Relaxed structures: Pm-3m CoAl(110) on Fm-3m Th(111)

8 cells of CoAl(110) on 8 of Th(111), with [1-11] along [2-31]; the film is strained by +1.4% and −4.0% in the plane and +0.6% along its normal. The learned potential PET-MAD placed the film on the substrate, for up to three pairs of terminations. DFT then relaxed up to 6 Å on each side of the interface, with the rest of the substrate held and the rest of the film rigid, and the same atoms of each slab alone.

The interface (48 Al, 48 Co and 32 Th atoms), relaxed in r2SCAN+rVV10:
128
Lattice="-1.7755 9.2257 0 -8.8775 -3.0753 0 0 0 34.56" pbc="T T F"
Th -8.877 -3.039 6.726
Th -7.102 0.036 6.726
Th -3.551 0.036 6.726
Th -8.877 3.111 6.726
Th -5.326 3.111 6.726
Th -1.775 3.111 6.726
Th -7.102 6.187 6.726
Th -3.551 6.187 6.726
Th -7.102 -2.043 9.478
Th -8.878 1.033 9.478
Th -5.327 1.033 9.478
Th -1.776 1.033 9.478
Th -7.102 4.108 9.478
Th -3.551 4.108 9.478
Th -5.327 7.183 9.478
Th -1.776 7.183 9.478
Th -5.356 5.161 12.245
Th -3.556 2.054 12.262
Th -3.48 8.152 12.279
Th -5.294 -1.053 12.355
Th -8.778 -1.034 12.433
Th -7.085 2.032 12.354
Th -8.846 5.11 12.44
Th -1.654 5.116 12.364
Th -5.293 1.285 15.242
Th -1.852 1.583 15.233
Th -3.588 4.481 15.155
Th -5.215 7.52 15.163
Th -8.88 1.527 15.315
Th -6.933 4.385 15.256
Th -1.884 7.756 15.303
Th -7.074 -1.642 15.426
Co -7.67 3.054 17.75
Co -5.661 5.013 17.746
Al -2.349 -0.057 17.834
Co -4.784 0.369 17.778
Co -9.677 1.103 17.823
Co -2.766 2.275 17.754
Co -10.53 5.746 17.818
Co -3.669 6.884 17.759
Al -9.188 -1.173 17.885
Al -7.189 0.747 17.856
Al -5.192 2.732 17.881
Al -10.097 3.395 17.941
Al -8.151 5.369 17.901
Co -6.774 -1.555 17.966
Al -3.201 4.596 18.03
Al -6.163 7.277 17.963
Al -3.772 1.328 19.815
Al -8.648 2.086 19.84
Al -6.662 4.022 19.819
Al -2.68 7.853 19.829
Al -7.791 -2.528 19.891
Co -3.323 -0.981 19.905
Al -5.755 -0.577 19.886
Co -8.212 -0.211 19.896
Co -1.349 0.936 19.882
Co -6.21 1.719 19.881
Al -1.782 3.231 19.863
Co -4.233 3.632 19.933
Co -9.106 4.394 19.903
Co -2.217 5.552 19.943
Al -4.67 5.943 19.851
Co -7.112 6.315 19.923
Co -6.774 -1.558 21.887
Al -9.219 -1.173 21.887
Al -2.334 -0.019 21.888
Co -4.77 0.369 21.881
Al -7.217 0.751 21.886
Co -9.656 1.133 21.881
Co -2.784 2.283 21.88
Al -5.227 2.669 21.893
Co -7.66 3.056 21.87
Al -10.098 3.439 21.901
Al -3.226 4.591 21.905
Co -5.668 4.975 21.882
Al -8.104 5.359 21.899
Co -10.553 5.742 21.88
Co -3.663 6.9 21.883
Al -6.102 7.283 21.896
Al -7.773 -2.52 23.9
Co -3.333 -0.982 23.888
Al -5.775 -0.598 23.9
Co -8.216 -0.213 23.888
Co -1.336 0.94 23.888
Al -3.778 1.324 23.9
Co -6.219 1.709 23.888
Al -8.66 2.093 23.9
Al -1.78 3.246 23.9
Co -4.221 3.631 23.888
Al -6.663 4.015 23.9
Co -9.104 4.4 23.888
Co -2.224 5.553 23.888
Al -4.665 5.937 23.9
Co -7.106 6.322 23.888
Al -2.668 7.859 23.9
Co -6.773 -1.558 25.859
Al -9.214 -1.174 25.899
Al -2.334 -0.021 25.899
Co -4.776 0.364 25.859
Al -7.217 0.748 25.899
Co -9.658 1.133 25.859
Co -2.778 2.286 25.859
Al -5.22 2.67 25.899
Co -7.661 3.055 25.859
Al -10.102 3.439 25.899
Al -3.222 4.592 25.899
Co -5.663 4.977 25.859
Al -8.105 5.361 25.899
Co -10.546 5.746 25.859
Co -3.666 6.899 25.859
Al -6.107 7.283 25.899
Co -3.332 -0.981 27.8
Co -8.214 -0.212 27.8
Co -1.335 0.941 27.8
Co -6.217 1.71 27.8
Co -4.22 3.632 27.8
Co -9.102 4.401 27.8
Co -2.222 5.554 27.8
Co -7.105 6.323 27.8
Al -7.772 -2.516 27.981
Al -5.775 -0.594 27.981
Al -3.777 1.328 27.981
Al -8.66 2.097 27.981
Al -1.78 3.25 27.981
Al -6.662 4.019 27.981
Al -4.665 5.941 27.981
Al -2.667 7.863 27.981

The strained slab of Pm-3m CoAl(110) alone (48 Al and 48 Co atoms), relaxed in r2SCAN+rVV10:
96
Lattice="-1.7755 9.2257 0 -8.8775 -3.0753 0 0 0 24" pbc="T T F"
Al -9.219 -1.161 6.85
Al -2.338 -0.008 6.85
Al -7.221 0.761 6.85
Al -5.224 2.683 6.85
Al -10.106 3.452 6.85
Al -3.226 4.605 6.85
Al -8.109 5.374 6.85
Al -6.111 7.296 6.85
Co -6.777 -1.545 7.065
Co -4.78 0.377 7.065
Co -9.662 1.145 7.065
Co -2.782 2.299 7.065
Co -7.665 3.068 7.065
Co -5.667 4.99 7.065
Co -10.55 5.758 7.065
Co -3.67 6.912 7.065
Al -7.776 -2.507 8.973
Co -3.337 -0.969 8.997
Al -5.778 -0.585 8.973
Co -8.22 -0.2 8.997
Co -1.34 0.953 8.997
Al -3.781 1.338 8.973
Co -6.222 1.722 8.997
Al -8.664 2.106 8.973
Al -1.784 3.26 8.973
Co -4.225 3.644 8.997
Al -6.666 4.028 8.973
Co -9.107 4.413 8.997
Co -2.227 5.566 8.997
Al -4.669 5.95 8.973
Co -7.11 6.335 8.997
Al -2.671 7.872 8.973
Co -6.777 -1.546 10.994
Al -9.219 -1.161 10.98
Al -2.338 -0.008 10.98
Co -4.78 0.376 10.994
Al -7.221 0.761 10.98
Co -9.662 1.145 10.994
Co -2.782 2.298 10.994
Al -5.224 2.683 10.98
Co -7.665 3.067 10.994
Al -10.106 3.452 10.98
Al -3.226 4.605 10.98
Co -5.668 4.989 10.994
Al -8.109 5.374 10.98
Co -10.55 5.758 10.994
Co -3.67 6.911 10.994
Al -6.111 7.296 10.98
Al -7.776 -2.507 13.003
Co -3.337 -0.969 12.99
Al -5.779 -0.585 13.003
Co -8.22 -0.2 12.99
Co -1.34 0.953 12.99
Al -3.781 1.337 13.003
Co -6.222 1.722 12.99
Al -8.664 2.106 13.003
Al -1.784 3.259 13.003
Co -4.225 3.644 12.99
Al -6.667 4.028 13.003
Co -9.107 4.413 12.99
Co -2.227 5.566 12.99
Al -4.669 5.95 13.003
Co -7.11 6.335 12.99
Al -2.672 7.872 13.003
Co -6.777 -1.545 14.961
Al -9.218 -1.161 15.002
Al -2.338 -0.008 15.002
Co -4.779 0.377 14.961
Al -7.221 0.761 15.002
Co -9.662 1.145 14.961
Co -2.782 2.299 14.961
Al -5.223 2.683 15.002
Co -7.665 3.068 14.961
Al -10.106 3.452 15.002
Al -3.226 4.605 15.002
Co -5.667 4.99 14.961
Al -8.108 5.374 15.002
Co -10.55 5.758 14.961
Co -3.67 6.912 14.961
Al -6.111 7.296 15.002
Co -3.336 -0.968 16.902
Co -8.218 -0.199 16.902
Co -1.338 0.954 16.902
Co -6.221 1.723 16.902
Co -4.223 3.645 16.902
Co -9.106 4.414 16.902
Co -2.226 5.567 16.902
Co -7.108 6.336 16.902
Al -7.776 -2.503 17.083
Al -5.778 -0.581 17.083
Al -3.781 1.341 17.083
Al -8.663 2.11 17.083
Al -1.783 3.263 17.083
Al -6.666 4.032 17.083
Al -4.669 5.954 17.083
Al -2.671 7.876 17.083
